Computed properties of Cu4Sn2BiSb (P-6m2)

Cu4Sn2BiSb was built from Ni2SnSb (P-6m2; itself a constructed crystal) by replacing Ni by Cu, then making a 1 + 1 superlattice of Sb and Bi (0001) planes (on the ordered crystal's own axes).

We optimised the atoms and lattice with plane-wave r2SCAN in VASP, keeping the symmetry. For comparison we relaxed it with PBEsol (GPAW) and the machine-learned potential PET-MAD-S 1.6.

Computing times, on virtual CPUs of a shared AMD EPYC server
Method | k-points | One run
r2SCAN (VASP) | 10×10×4 | not given
r2SCAN (GPAW) | 10×10×4 | 3.4 min on 8 CPUs
PBEsol (GPAW) | 10×10×4 | 2 min on 4 CPUs
MS2 (VASP) | 10×10×4 | not given
MGGAC (VASP) | 10×10×4 | not given
PET-MAD-S 1.6 | n/a | under 1 s on 1 CPU
One run is the wall time to compute the 8-atom cell from scratch, at fixed geometry with those k-points, plus any analysis of its bands, orbitals and charges, which differs between methods.

The density of states is a broadened average over interpolated bands, and can be 20% or more from the value at the Fermi level itself. The k-mesh alone can make changes of about 3% in the density of states, so its trend here is hardly resolved.

Hexagonal, P-6m2 (No. 187), with a = 4.214 Å, c = 10.166 Å
Cu 2g (0, 0, 0.1308), 2g (0, 0, 0.3772)
Sn 2i (2/3, 1/3, 0.2535)
Bi 1c (1/3, 2/3, 0)
Sb 1d (1/3, 2/3, 1/2)

At 0 K, PET-MAD-S 1.6 finds no imaginary vibration in a supercell of 32 atoms. In r2SCAN it is unstable against its elements.

Property | r2SCAN | PBEsol | PET-MAD-S 1.6
Formation energy (eV/atom) | 0.050 | −0.016 | 0.045
Volume per atom (Å³) | 19.54 | 19.13 | 19.51
Bulk modulus (GPa) | n/a | n/a | 82
Density of states within 0.4 eV of E_F (states/eV per atom) | 0.36 | 0.38 | n/a

It has no band gap in r2SCAN.